Relaxed structures: amorphous SiO2/HfO2 with an oxide layer of 75% Ba and 25% Te

Each slab has the added oxide between SiO2 below and HfO2 above. Learned potentials melted, quenched and relaxed it. DFT then relaxed only its middle, for up to 12 steps.

A slab (Ba6Hf24O106Si24Te2), relaxed in r2SCAN:
162
Lattice="10.5 0 0 0 10.5 0 0 0 30" pbc="T T F"
O 4.816 9.271 5.3
O 5.303 1.534 5.426
O 2.946 6.941 5.523
O 7.318 10.379 5.511
O 1.127 8.597 5.614
O 5.71 4.229 5.727
Si 5.718 0.02 5.873
O 1.994 0.681 5.943
O 5.503 6.865 6.008
Si 4.252 7.87 6.016
O 0.053 6.23 6.09
O 7.854 5.862 6.226
Si 1.434 7.113 6.209
O 9.991 10.393 6.217
Si 5.011 2.874 6.308
O 3.381 3.003 6.274
O 0.699 2.908 6.383
Si 1.025 9.971 6.442
Si 8.499 0.38 6.523
O 8.59 2.023 6.501
Si 6.28 5.552 6.514
Si 2.096 2.129 6.699
Si 9.253 5.872 7.058
Si 9.8 2.844 7.23
O 5.594 0.103 7.497
O 3.852 8.416 7.482
O 9.397 4.352 7.597
O 1.685 7.072 7.828
O 5.571 2.79 7.853
O 1.512 9.627 7.972
O 8.112 10.235 7.966
O 6.005 5.307 8.115
O 2.183 1.842 8.304
O 9.069 6.907 8.321
Si 2.499 8.381 8.364
O 10.091 1.973 8.567
Si 6.66 10.375 8.678
Si 5.738 3.947 8.991
O 6.354 9.001 9.554
O 6.512 1.065 9.711
O 7.198 3.774 9.753
Si 9.724 6.909 9.819
Si 2.175 2.283 9.883
O 2.741 8.542 9.909
O 0.626 6.083 10.01
O 2.027 3.89 10.107
Si 9.864 2.038 10.199
O 4.763 3.899 10.266
O 9.766 8.361 10.387
O 8.656 5.935 10.543
O 0.871 1.579 10.657
O 3.519 1.712 10.668
O 9.478 3.477 10.84
Si 8.178 4.468 10.835
O 8.724 1.09 10.945
Si 1.619 5.258 10.978
Si 6.169 8.674 11.131
Si 7.093 0.98 11.213
O 2.999 6.279 11.176
Si 3.109 7.916 11.344
Si 4.599 2.748 11.433
O 4.627 8.52 11.604
O 6.839 7.342 11.712
O 6.043 2.023 11.895
O 6.815 10.005 11.907
O 7.433 4.739 12.29
Ba 10.304 9.475 12.37
O 1.177 4.963 12.47
O 2.262 8.546 12.529
O 3.938 3.149 12.803
Si 7.134 6.251 12.883
Ba 3.291 0.393 13.387
O 8.52 6.93 13.543
O 8.55 0.917 13.767
Ba 3.274 5.306 13.787
O 0.863 1.195 13.852
O 5.999 6.186 14.004
Te 9.857 2 14.491
O 10.469 8.336 14.83
Te 9.646 6.737 15.076
O 4.885 0.016 15.346
Ba 7.262 9.705 15.334
O 9.774 1.061 16.191
O 3.825 4.284 16.229
O 2.204 10.06 16.248
O 8.336 7.285 16.293
Ba 6.066 5.86 16.522
Hf 3.984 10.255 17.014
O 1.75 2.598 17.098
Si 3.309 3.107 17.15
O 5.246 8.483 17.096
Hf 0.787 0.383 17.358
O 4.441 1.903 17.397
O 2.377 0.759 18.677
O 10.306 9.586 18.65
O 3.355 3.654 18.779
O 6.937 4.175 18.774
O 7.269 6.95 18.761
O 10.347 1.605 18.904
O 6.968 1.665 18.916
O 10.223 4.055 18.919
Hf 5.624 8.286 19.048
O 3.74 9.188 18.977
O 7.242 9.512 18.971
Hf 5.307 2.878 19.24
Hf 8.618 2.772 19.332
Hf 8.92 8.012 19.342
Hf 1.478 2.863 19.353
O 0.131 6.888 19.378
O 5.122 6.548 19.942
Hf 3.24 0.057 20.421
O 4.952 1.272 20.364
Hf 6.805 5.518 20.382
Ba 2.717 6.762 20.382
Hf 10.461 0.174 20.494
Hf 6.901 0.278 20.482
Hf 10.163 5.337 20.494
O 8.689 1.355 20.765
O 1.465 4.315 20.839
O 8.548 6.605 20.822
O 1.6 1.506 20.853
O 5.418 3.986 20.901
O 8.536 4.045 20.909
O 5.338 9.316 20.929
O 8.832 9.31 20.939
O 1.629 9.338 20.962
O 3.404 0.064 22.596
O 6.9 0.06 22.597
O 10.405 0.059 22.602
O 3.407 5.314 22.604
O 6.902 5.31 22.606
O 10.402 5.31 22.606
O 3.399 2.787 22.798
O 6.901 2.786 22.798
O 10.405 2.783 22.797
O 3.401 8.038 22.801
O 6.903 8.033 22.796
O 10.402 8.034 22.793
Hf 1.652 3.898 23.091
Hf 5.151 3.9 23.091
Hf 8.654 3.9 23.088
Hf 5.153 9.148 23.084
Hf 8.652 9.149 23.083
Hf 1.651 9.15 23.083
Hf 3.401 1.311 24.183
Hf 6.9 1.312 24.181
Hf 10.402 1.313 24.184
Hf 3.401 6.564 24.188
Hf 6.903 6.562 24.188
Hf 10.402 6.566 24.185
O 1.659 0.018 24.556
O 5.154 0.018 24.555
O 8.645 0.021 24.553
O 1.65 2.458 24.616
O 5.148 2.458 24.612
O 8.653 2.46 24.608
O 1.658 5.27 24.56
O 5.152 5.267 24.566
O 8.654 5.27 24.561
O 1.648 7.711 24.61
O 5.153 7.707 24.609
O 8.653 7.711 24.609

A slab (Ba6Hf24O106Si24Te2), relaxed in r2SCAN:
162
Lattice="10.5 0 0 0 10.5 0 0 0 30" pbc="T T F"
O 3.835 1.949 5.395
O 5.42 7.312 5.394
O 4.566 9.791 5.477
O 4.214 4.76 5.642
O 7.179 9.641 5.556
O 2.009 0.063 5.829
O 2.869 7.014 5.933
O 0.617 8.298 5.886
O 9.753 10.49 5.887
Si 3.579 0.453 6.038
O 0.619 5.64 6.021
Si 5.799 8.831 5.96
Si 4.319 6.324 6.137
O 7.817 1.751 6.245
Si 3.627 3.347 6.241
Si 8.202 0.136 6.367
O 2.006 3.444 6.419
Si 0.658 9.84 6.383
O 9.778 3.491 6.529
Si 1.352 7.005 6.481
Si 0.667 4.243 6.851
Si 8.435 2.931 7.229
O 3.978 0.544 7.616
O 4.425 3.103 7.637
O 5.976 8.555 7.553
O 4.625 6.351 7.74
O 7.401 4.099 7.752
O 0.725 9.852 7.992
O 8.092 10.269 7.962
O 1.272 7.04 8.115
O 0.771 4.534 8.45
Si 4.677 1.736 8.475
O 8.822 2.155 8.596
Si 5.634 7.336 8.566
O 6.238 1.427 8.799
Si 7.788 0.97 9.01
O 6.863 6.361 9.016
Si 6.851 4.718 9.215
Si 1.333 5.863 9.202
Si 1.371 10.066 9.479
O 2.887 5.775 9.629
O 1.56 1.169 9.835
O 5.304 4.408 9.8
O 2.797 9.357 9.807
O 4.979 7.846 9.922
O 4.143 1.624 9.984
O 7.914 4.305 10.348
O 0.332 6.275 10.382
O 7.798 0.471 10.509
Si 3.819 4.752 10.469
O 0.258 9.489 10.505
O 2.731 3.534 10.591
Si 2.716 1.931 10.676
Si 3.945 8.778 10.853
Ba 7.477 8.511 11.116
O 4.947 9.781 11.545
Si 8.331 4.081 11.946
O 3.161 7.772 11.857
O 4.035 5.337 11.957
Si 0.106 6.318 11.982
O 9.12 2.64 12.082
Si 0.135 9.422 12.123
O 2.877 1.475 12.209
Ba 6.063 1.455 12.215
O 9.371 5.324 12.305
O 10.18 7.866 12.386
O 9.467 10.454 12.596
O 1.491 5.929 12.704
O 7.01 4.019 12.812
Si 3.073 6.426 12.774
O 1.474 9.842 12.906
Si 9.552 1.522 13.207
Si 1.981 0.835 13.441
O 7.256 7.867 13.41
O 0.629 1.744 13.508
O 3.568 6.503 14.26
O 8.576 1.586 14.466
Ba 6.261 5.737 14.694
O 2.794 0.699 14.765
Te 8.252 8.518 14.944
O 8.845 6.783 15.468
Te 10.496 5.452 15.597
O 1.165 6.911 15.774
O 1.657 4.324 16.024
O 6.706 8.338 15.981
O 4.527 4.66 16.096
Hf 3.114 5.933 16.332
Ba 4.259 2.226 16.363
Ba 1.533 9.446 16.388
Hf 8.664 1.189 16.545
O 9.331 9.889 16.464
O 6.639 1.091 16.701
O 0.008 2.032 16.864
O 4.104 7.563 16.859
O 10.063 5.071 17.375
Hf 0.96 3.407 17.827
Hf 5.767 8.132 17.784
O 4.823 9.962 18.246
O 2.396 5.688 18.312
O 6.72 6.419 18.289
O 8.22 1.875 18.505
O 2.647 2.554 18.478
O 7.244 9.468 18.625
O 5.313 2.675 18.681
O 2.216 9.549 18.735
Hf 6.295 0.957 18.784
O 10.395 3.425 19.518
O 9.952 8.46 19.537
O 4.734 7.604 19.771
Hf 3.861 2.749 20.046
Ba 9.986 5.96 19.979
Hf 3.183 6.065 20.048
Hf 3.834 9.629 19.972
O 4.772 4.787 20.074
Hf 6.451 5.847 20.12
Hf 8.337 9.397 20.19
Hf 0.908 9.646 20.226
O 9.907 0.485 20.292
O 4.761 0.871 20.331
Hf 8.98 2.326 20.262
O 7.737 4.295 20.608
O 7.442 0.77 20.68
O 2.424 4.285 20.732
O 7.584 7.574 20.738
O 2.183 7.83 20.711
O 2.319 0.535 20.768
O 0.799 2.467 22.343
O 6.045 2.483 22.342
O 0.803 5.97 22.344
O 6.048 5.973 22.342
O 0.796 9.476 22.337
O 6.046 9.47 22.334
O 3.323 2.477 22.541
O 8.573 2.476 22.536
O 3.326 5.974 22.537
O 8.578 5.971 22.531
O 3.323 9.475 22.53
O 8.57 9.472 22.541
Hf 2.208 0.725 22.823
Hf 7.461 0.725 22.823
Hf 2.21 4.225 22.829
Hf 7.457 4.225 22.826
Hf 2.211 7.725 22.821
Hf 7.459 7.72 22.823
Hf 4.794 2.476 23.927
Hf 10.044 2.472 23.925
Hf 4.795 5.975 23.927
Hf 10.043 5.971 23.924
Hf 4.794 9.474 23.918
Hf 10.046 9.472 23.922
O 0.837 0.72 24.297
O 3.647 0.723 24.349
O 6.087 0.726 24.29
O 0.837 4.22 24.299
O 6.088 4.228 24.301
O 0.838 7.727 24.291
O 3.647 7.729 24.348
O 6.088 7.725 24.294
O 8.897 0.725 24.35
O 3.646 4.228 24.358
O 8.896 4.225 24.353
O 8.897 7.718 24.35

A slab (Ba6Hf24O106Si24Te2), relaxed in r2SCAN:
162
Lattice="10.5 0 0 0 10.5 0 0 0 30" pbc="T T F"
O 3.696 0.195 5.31
O 1.957 2.213 5.348
O 0.95 10.071 5.397
O 6.264 9.827 5.51
O 7.103 7.134 5.684
O 8.821 9.131 5.693
Si 2.177 0.62 5.77
O 6.562 4.452 5.778
O 9.173 5.46 5.774
O 1.336 4.87 5.864
O 0.394 7.495 6.025
O 3.919 3.954 6.123
Si 7.304 8.705 6.138
Si 5.102 0.3 6.167
Si 2.313 3.588 6.214
Si 7.601 5.665 6.221
Si 10.387 9.056 6.181
O 5.554 1.892 6.286
Si 0.138 5.901 6.375
Si 5.445 3.518 6.581
O 2.238 0.575 7.379
O 10.259 9.547 7.724
O 4.855 10.169 7.651
O 2.057 3.175 7.762
O 7.612 5.646 7.843
O 6.982 8.707 7.752
O 0.058 5.784 7.989
O 5.776 3.847 8.171
Si 1.889 1.726 8.446
Si 5.565 8.991 8.517
O 4.657 7.613 8.556
O 0.335 1.472 8.842
O 2.117 6.931 8.93
Si 6.919 4.729 8.975
Si 10.296 10.442 9.052
Si 0.839 6.011 9.364
Si 3.603 6.944 9.576
O 2.931 1.571 9.653
O 7.987 3.722 9.681
O 8.868 0.092 9.813
O 1.41 4.598 9.993
O 3.875 5.38 10.027
O 5.749 9.507 10.037
O 6.407 5.754 10.119
O 0.858 9.753 10.079
O 10.464 6.725 10.522
Si 2.727 4.668 10.934
O 3.511 7.824 10.939
Si 3.182 1.589 11.239
Si 8.419 3.622 11.252
Si 8.697 0.521 11.377
Si 5.704 10.158 11.517
O 4.636 0.92 11.56
O 8.787 2.112 11.618
O 3.087 3.217 11.625
O 9.691 4.527 11.649
Si 6.83 5.842 11.694
Si 0.972 9.969 11.684
O 8.19 6.708 11.823
O 7.22 0.127 11.886
Si 9.744 6.172 11.915
O 2.002 0.729 11.974
O 7.161 4.275 12.096
O 2.37 5.793 12.1
O 9.957 10.356 12.198
Si 2.635 7.442 12.269
O 1.497 8.6 12.36
O 5.678 6.478 12.595
O 5.361 9.133 12.705
O 10.424 6.444 13.299
Si 5.158 7.725 13.539
O 3.53 7.53 13.596
Ba 1.233 4.528 14.313
O 9.644 3.3 15.032
O 5.806 7.77 14.962
Te 7.802 3.358 15.203
Ba 6.595 9.911 16.124
O 2.509 1.121 16.323
O 7.678 1.854 16.343
O 1.888 5.882 16.268
O 7.568 4.761 16.436
Ba 0.059 1.288 17.117
Ba 9.851 6.961 17.127
Ba 5.365 6.404 17.315
Te 3.832 1.151 17.6
O 7.463 8.319 17.723
O 3.878 3.817 17.835
O 4.438 9.77 17.784
O 0.563 3.719 17.905
Hf 2.153 4.925 17.906
O 0.107 9.332 17.912
Ba 7.49 3.308 18.739
O 2.75 0.719 19.111
O 0.907 5.868 19.293
O 3.414 5.864 19.282
O 9.626 2.144 19.502
O 5.357 2.247 19.551
O 9.298 7.54 19.602
O 5.534 7.709 19.574
O 2.265 8.311 19.741
Hf 7.468 8.597 19.684
Hf 0.325 9.01 19.807
O 5.972 5.011 19.909
Hf 4.058 9.197 19.878
O 2.245 3.24 19.994
Hf 0.243 3.876 19.999
Hf 4.213 3.94 19.967
O 6.138 10.1 20.149
O 8.928 4.758 20.256
O 8.861 9.959 20.32
O 0.774 0.139 20.914
Hf 2.238 6.471 20.997
Hf 2.304 1.48 21.121
Hf 5.662 1.213 21.212
Hf 9.389 1.163 21.192
Hf 5.5 6.449 21.209
Hf 9.481 6.357 21.249
O 3.862 0.065 21.326
O 7.464 7.391 21.505
O 7.527 2.057 21.554
O 0.666 5.199 21.606
O 3.892 5.236 21.59
O 0.509 7.777 21.622
O 3.987 7.829 21.609
O 0.46 2.514 21.698
O 4.077 2.571 21.695
O 2.254 1.327 23.315
O 5.758 1.327 23.316
O 9.257 1.326 23.317
O 2.261 6.577 23.316
O 5.763 6.577 23.312
O 9.258 6.576 23.314
O 2.262 3.854 23.516
O 5.764 3.855 23.513
O 9.261 3.855 23.514
O 2.261 9.106 23.51
O 5.76 9.105 23.507
O 9.261 9.104 23.51
Hf 0.51 2.743 23.801
Hf 4.013 2.744 23.8
Hf 7.511 2.742 23.802
Hf 0.511 7.993 23.797
Hf 4.01 7.993 23.795
Hf 7.511 7.993 23.795
Hf 2.26 0.08 24.9
Hf 5.759 0.077 24.899
Hf 9.259 0.079 24.9
Hf 2.262 5.328 24.902
Hf 5.764 5.332 24.9
Hf 9.261 5.328 24.902
O 0.508 1.374 25.274
O 4.008 1.375 25.272
O 7.509 1.375 25.276
O 0.51 4.182 25.329
O 4.015 4.185 25.326
O 7.512 4.185 25.326
O 0.512 6.624 25.27
O 4.013 6.625 25.269
O 7.511 6.628 25.273
O 0.51 9.433 25.322
O 4.011 9.433 25.323
O 7.508 9.434 25.319

A slab (Ba6Hf24O106Si24Te2), relaxed in r2SCAN:
162
Lattice="10.5 0 0 0 10.5 0 0 0 30" pbc="T T F"
O 6.327 1.685 5.34
O 8.274 3.358 5.259
O 5.627 4.313 5.574
O 10.084 5.055 5.668
O 4.597 10.316 5.7
O 1.891 0.118 5.799
Si 6.782 3.162 5.831
O 0.167 2.249 5.973
Si 9.652 3.538 6.115
O 1.067 7.062 6.121
O 9.02 7.674 6.14
O 9.786 10.264 6.1
O 7.184 9.766 6.203
Si 5.993 0.391 6.268
O 3.271 8.268 6.34
O 3.303 5.57 6.416
Si 3.222 9.884 6.421
Si 0.534 0.724 6.503
Si 10.114 6.482 6.479
Si 8.67 9.215 6.631
Si 4.653 4.762 6.84
Si 2.508 6.942 6.833
O 6.888 3.154 7.459
O 4.352 3.371 7.677
O 9.363 3.619 7.698
O 5.704 0.952 7.792
O 5.41 5.811 7.806
O 3.261 10.345 7.973
O 0.81 0.624 8.132
O 9.987 6.098 8.07
Si 5.638 2.513 8.265
O 8.748 9.251 8.252
O 2.224 7.022 8.425
Si 9.175 4.836 8.737
O 6.569 7.898 8.75
Si 2.168 0.381 9.022
O 7.698 5.417 9.001
Si 6.348 6.304 9.006
Si 7.669 8.915 9.415
O 2.604 1.886 9.63
O 5.699 2.129 9.826
Si 2.255 6.368 9.938
O 2.701 4.75 10.008
O 7.043 10.327 9.964
O 9.768 4.49 10.213
O 1.967 9.83 10.234
O 5.635 6.032 10.365
O 4.516 9.999 10.394
Si 5.737 0.594 10.461
Si 2.746 3.19 10.626
O 3.211 7.502 10.722
O 8.439 8.351 10.688
O 0.883 6.405 10.819
Si 3.257 9.118 10.946
Si 10.168 5.492 11.443
O 4.112 3.094 11.503
O 1.615 2.957 11.773
O 5.808 1.037 12.039
O 8.963 6.348 12.061
Si 8.479 7.908 12.268
Ba 4.865 5.842 12.526
O 3.16 9.364 12.567
Si 4.924 2.298 12.682
O 0.039 4.628 12.78
O 6.967 7.921 12.899
Si 1.441 3.879 13.135
O 9.459 8.87 13.11
Te 2.263 0.372 13.429
O 5.864 3.297 13.44
O 2.615 4.886 13.432
Ba 8.043 0.494 13.642
O 3.813 1.475 13.623
O 1.285 2.836 14.422
Ba 7.78 4.421 14.83
O 9.274 2.323 14.853
O 5.673 6.172 15.018
O 8.33 6.914 15.072
Te 6.681 7.783 15.099
O 2.212 10.133 15.084
Si 0.085 2.811 15.612
Ba 10.328 8.348 15.704
O 8.075 9.715 15.811
Ba 3.42 4.576 15.93
O 0.025 4.368 16.151
O 4.938 2.53 16.284
O 0.537 1.845 16.851
O 6.782 7.721 17.153
O 7.183 1.541 17.344
Si 6.072 2.751 17.399
O 6.727 4.265 17.375
Ba 3.376 0.676 17.492
O 1.836 6.392 17.507
Hf 7.306 10.055 17.587
O 4.421 5.763 17.846
Hf 0.218 5.351 17.975
O 9.57 7.004 17.959
Hf 6.291 6.141 18.256
O 5.517 9.848 18.405
O 9.354 3.813 18.639
O 1.524 3.804 18.731
Hf 0.173 2.196 18.844
O 5.24 2.591 18.805
O 2.423 8.923 18.777
Hf 3.261 7.057 18.903
O 8.617 9.364 18.925
O 1.531 0.948 19.539
O 5.266 7.414 19.485
O 9.192 1.397 19.85
O 7.692 5.89 19.829
Hf 9.129 7.415 19.846
O 10.305 5.789 20.157
O 4.001 0.403 20.448
O 2.62 6.003 20.351
Hf 5.392 9.251 20.392
Hf 8.74 4.219 20.494
Hf 2.088 9.817 20.518
O 6.681 0.472 20.643
Hf 5.304 2.023 20.631
Hf 1.975 4.243 20.658
Hf 8.566 10.32 20.744
O 10.448 8.806 20.904
O 0.125 3.289 21.041
O 7.356 8.486 21.025
O 3.592 3.139 21.092
O 7.079 3.169 21.068
O 3.575 8.488 21.103
O 1.855 4.505 22.725
O 5.357 4.509 22.727
O 8.848 4.51 22.727
O 1.855 9.754 22.721
O 5.356 9.758 22.722
O 8.847 9.758 22.722
O 1.859 1.979 22.916
O 5.36 1.981 22.922
O 8.858 1.982 22.92
O 1.858 7.228 22.918
O 5.358 7.23 22.922
O 8.857 7.231 22.92
Hf 0.109 3.094 23.208
Hf 3.609 3.094 23.207
Hf 7.108 3.099 23.211
Hf 0.108 8.342 23.204
Hf 3.61 8.343 23.205
Hf 7.107 8.348 23.208
Hf 1.858 0.506 24.303
Hf 5.359 0.508 24.307
Hf 8.857 0.509 24.306
Hf 1.858 5.757 24.308
Hf 5.359 5.758 24.312
Hf 8.857 5.759 24.311
O 0.11 1.654 24.733
O 3.608 1.653 24.734
O 7.109 1.656 24.734
O 0.107 4.463 24.679
O 3.608 4.463 24.681
O 7.106 4.465 24.689
O 0.109 6.905 24.734
O 3.607 6.905 24.735
O 7.109 6.907 24.736
O 0.106 9.713 24.673
O 3.607 9.712 24.676
O 7.106 9.714 24.684

A slab (Ba6Hf24O106Si24Te2), relaxed in r2SCAN:
162
Lattice="10.5 0 0 0 10.5 0 0 0 30" pbc="T T F"
O 10.432 10.447 5.154
O 2.629 0.649 5.255
O 0.204 5.222 5.252
O 7.85 9.579 5.277
O 0.784 2.546 5.433
O 2.8 4.302 5.372
O 8.093 5.905 5.443
O 5.471 4.987 5.484
O 6.049 7.687 5.637
O 9.876 7.841 5.606
Si 1.084 0.961 5.736
O 5.212 10.276 5.651
Si 1.238 4.073 5.833
Si 9.383 9.387 5.847
O 4.524 2.376 5.968
Si 6.55 6.152 5.95
Si 9.622 6.257 5.953
Si 6.425 9.243 6.035
Si 4.026 0.804 6.124
Si 4.257 4.004 6.067
O 1.032 0.646 7.323
O 1.184 4.244 7.445
O 6.723 6.075 7.545
O 9.28 9.691 7.452
O 4.113 4.438 7.624
O 9.85 6.064 7.571
O 6.734 9.429 7.637
O 3.598 0.367 7.657
Si 2.177 0.593 8.446
Si 8.024 10.09 8.401
O 7.815 1.216 8.491
Si 0.467 5.274 8.465
O 5.628 2.714 8.771
O 2.078 2.147 9.03
Si 4.73 3.975 9.062
Si 6.342 6.435 9.056
O 10.06 4.193 9.348
O 1.27 6.238 9.446
O 5.189 7.526 9.377
Si 6.874 2.019 9.542
O 5.721 5.077 9.718
O 2.234 10.157 9.739
O 7.662 6.854 9.851
O 8.166 9.617 9.928
O 7.738 3.211 10.235
O 3.859 3.453 10.33
Si 2.327 2.904 10.445
O 10.472 0.077 10.58
O 6.222 1.04 10.671
Si 9.248 3.768 10.681
O 3.417 6.164 10.789
Si 4.498 7.345 10.855
O 9.757 7.902 10.917
O 1.617 4.231 11.003
Si 1.829 5.871 10.976
Si 9.343 9.503 11.044
Si 1.486 0.233 11.074
Si 8.604 6.795 11.144
O 3.895 8.754 11.291
O 8.904 5.236 11.394
O 1.979 1.723 11.501
O 9.737 2.83 11.846
O 5.585 6.902 11.977
Si 5.908 0.663 12.231
O 1.23 6.545 12.251
O 1.89 9.88 12.409
O 4.292 0.527 12.487
Ba 6.335 4.281 12.544
O 6.452 9.605 12.492
O 8.003 7.156 12.646
Si 3.51 9.598 12.601
O 9.139 9.806 12.574
O 6.532 1.789 13.152
Te 6.513 8.005 13.502
Ba 9.034 1.413 13.889
Ba 0.208 8.136 13.953
O 3.815 8.852 13.966
Te 10.165 4.63 14.094
O 8.332 4.148 14.351
O 7.893 8.621 14.771
O 0.387 3.143 14.973
O 4.499 4.303 15.535
O 10.343 5.866 15.507
Ba 2.824 2.355 15.579
O 1.64 9.289 15.841
O 3.429 6.816 15.958
Hf 3.516 8.833 16.023
O 4.166 0.276 16.106
O 7.011 0.802 16.235
Hf 7.957 9.621 16.447
O 9.805 10.19 16.404
Si 4.268 5.557 16.521
Ba 7.138 3.795 16.642
O 5.794 6.091 16.854
O 5.84 8.947 17.215
Hf 5.442 0.512 17.557
Hf 0.907 9.918 17.692
O 1.746 1.282 17.766
O 3.492 5.133 17.942
Ba 0.604 5.754 17.993
O 2.898 8.988 18.015
O 4.441 2.244 18.149
O 8.171 5.818 18.172
O 8.088 8.621 18.212
Hf 6.619 7.198 18.292
O 7.053 1.743 18.619
O 0.169 8.266 18.742
O 9.91 0.197 19.094
O 9.238 3.541 19.051
O 6.103 4.554 19.328
Hf 2.679 1.771 19.43
O 4.931 7.257 19.375
O 4.637 0.17 19.526
Hf 8.775 1.718 19.77
Hf 5.65 2.62 19.892
Hf 8.023 4.848 19.945
Hf 3.939 5.485 19.895
Hf 3.618 8.872 19.856
Hf 9.17 8.942 19.858
O 1.434 3.151 20.103
O 2.472 6.925 20.092
O 2.005 10.409 20.136
O 3.893 3.442 20.386
O 7.675 7.016 20.369
O 7.78 10.464 20.401
O 7.465 2.97 20.892
O 5.197 8.859 21.508
O 5.251 5.601 21.635
O 10.475 1.509 21.705
O 0.097 5.352 21.677
O 0.036 8.638 21.654
O 2.635 8.728 21.803
O 2.653 1.61 21.948
O 5.447 1.762 21.86
O 2.713 5.266 21.862
Hf 1.813 3.473 22.09
Hf 1.606 6.928 22.108
Hf 6.639 10.422 22.096
O 7.908 4.966 22.152
Hf 1.524 10.424 22.172
Hf 6.849 6.793 22.279
O 7.884 8.818 22.323
O 7.958 1.334 22.748
Hf 6.76 3.271 23.238
Hf 4.123 8.701 23.217
Hf 9.487 5.152 23.336
Hf 4.242 5.402 23.371
Hf 9.545 8.493 23.374
Hf 4.175 1.514 23.47
Hf 9.72 1.814 23.469
O 3.399 3.478 23.54
O 0.483 3.477 23.615
O 0.292 6.904 23.678
O 2.979 7.019 23.706
O 5.471 7.23 23.653
O 5.418 10.237 23.666
O 8.352 6.844 23.797
O 2.868 10.361 23.779
O 10.391 10.389 23.822
O 8.57 3.424 24.178
O 5.931 4.757 24.157
O 5.7 2.205 24.477

A slab (Ba6Hf24O106Si24Te2), relaxed in r2SCAN:
162
Lattice="10.5 0 0 0 10.5 0 0 0 30" pbc="T T F"
O 8.019 7.15 5.306
O 6.321 9.27 5.412
O 5.318 6.712 5.558
O 4.869 4.063 5.699
O 8.17 0.663 5.762
O 5.598 1.404 5.934
Si 6.573 7.713 5.885
O 0.346 6.641 5.954
O 3.066 2.214 6.112
Si 6.651 0.181 6.199
O 2.818 5.676 6.205
O 0.367 1.914 6.35
Si 4.449 5.534 6.299
Si 9.285 6.987 6.345
Si 4.62 2.615 6.431
O 8.524 3.012 6.531
Si 9.27 1.555 6.627
O 1.88 10.378 6.677
Si 1.857 1.486 6.909
Si 1.638 6.504 6.955
O 9.398 8.479 6.997
O 8.886 5.684 7.227
O 2.342 7.92 7.275
O 6.735 7.722 7.504
Si 8.494 4.187 7.644
O 6.513 10.289 7.797
O 4.791 5.529 7.894
Si 1.972 9.331 7.91
O 9.37 0.597 7.95
O 4.869 2.918 8.033
O 7.057 4.287 8.344
Si 9.541 9.507 8.253
O 1.124 5.967 8.422
O 2.27 1.735 8.497
Si 6.81 8.898 8.614
O 9.59 3.572 8.672
Si 5.484 4.293 8.689
O 0.569 9.319 8.747
O 3.149 9.835 8.902
O 8.332 9.095 9.244
Si 2.876 0.843 9.771
O 5.96 8.62 9.921
Si 1.488 5.765 10.016
O 3.063 5.868 10.145
Si 9.993 3.631 10.226
O 5.325 4.679 10.234
O 0.927 4.306 10.446
O 4.423 0.508 10.536
O 1.548 0.24 10.63
O 10.087 2.14 10.843
Ba 7.399 0.614 10.94
O 3.002 2.308 10.872
O 8.824 4.54 10.882
Si 4.252 5.482 11.2
O 0.856 6.746 11.178
O 7.383 6.846 11.243
Si 6.138 7.901 11.412
Si 0.337 0.839 11.541
O 4.802 6.998 11.626
Si 4.294 1.719 11.664
O 5.693 2.583 11.701
Si 8.155 5.596 11.914
O 9.599 10.377 11.953
O 3.844 4.696 12.482
O 6.223 9.089 12.47
Ba 2.978 9.222 12.469
Si 0.305 6.866 12.739
O 7.122 4.701 12.781
O 9.321 6.216 12.835
O 1.042 0.985 12.978
Si 6.613 3.168 12.955
O 4.067 1.067 13.114
O 7.691 2.009 13.145
O 0.457 8.392 13.129
Ba 2.196 3.228 13.609
O 1.17 5.997 13.848
Hf 10.227 10.153 14.065
O 5.699 3.187 14.302
Ba 6.247 0.474 14.709
O 10.171 1.281 15.244
O 8.603 9.507 15.24
O 1.365 9.732 15.232
Si 1.042 5.762 15.494
O 3.739 3.688 15.818
O 0.997 4.163 15.753
Te 5.498 4.28 15.9
O 10.195 6.455 16.121
O 2.387 6.122 16.322
Hf 0.945 0.539 16.679
O 6.522 3.03 16.799
Ba 9.25 3.057 16.961
Hf 8.41 9.635 17.203
O 6.908 0.321 17.325
O 1.681 2.277 17.391
Hf 2.534 4.14 17.448
Ba 3.245 8.127 17.63
O 9.815 0.274 17.762
O 4.302 2.534 18.128
O 4.453 5.289 18.067
Hf 9.914 6.488 18.091
O 2.071 10.273 18.096
O 0.785 4.974 18.362
O 8.491 7.986 18.415
O 8.494 5.12 18.543
O 4.599 0.087 18.643
Hf 6.076 1.717 18.749
O 0.89 7.696 18.678
Hf 2.922 1.371 18.971
O 7.947 2.433 19.121
O 2.508 3.482 19.603
O 5.92 3.57 19.95
Te 4.815 5.075 20.008
Hf 8.067 4.095 20.176
O 3.086 8.646 20.229
Hf 1.05 4.56 20.341
O 6.417 8.65 20.265
Hf 4.799 9.756 20.435
Hf 8.292 8.079 20.527
O 9.903 3.535 20.611
Hf 1.209 8.131 20.563
O 9.882 9.139 20.6
O 6.058 0.905 20.684
O 6.499 5.908 20.672
O 9.775 6.436 20.694
O 3.01 0.824 20.834
O 2.229 6.209 20.781
O 1.048 4.741 22.432
O 4.543 4.743 22.435
O 8.053 4.745 22.434
O 1.043 9.992 22.427
O 4.553 9.994 22.428
O 8.047 9.995 22.427
O 1.052 2.021 22.615
O 4.546 2.022 22.62
O 8.049 2.021 22.62
O 1.049 7.267 22.625
O 4.548 7.269 22.622
O 8.046 7.27 22.623
Hf 2.798 0.903 22.906
Hf 6.297 0.904 22.908
Hf 9.799 0.902 22.907
Hf 2.798 6.15 22.917
Hf 6.297 6.153 22.914
Hf 9.797 6.151 22.917
Hf 1.05 3.485 24.013
Hf 4.547 3.486 24.015
Hf 8.051 3.486 24.014
Hf 1.048 8.736 24.012
Hf 4.549 8.738 24.011
Hf 8.048 8.741 24.012
O 2.797 2.333 24.44
O 6.297 2.339 24.436
O 9.801 2.336 24.434
O 2.793 4.777 24.391
O 6.298 4.78 24.385
O 9.802 4.779 24.391
O 2.8 7.587 24.443
O 6.296 7.59 24.44
O 9.796 7.589 24.44
O 2.795 10.027 24.374
O 6.3 10.033 24.383
O 9.797 10.031 24.382
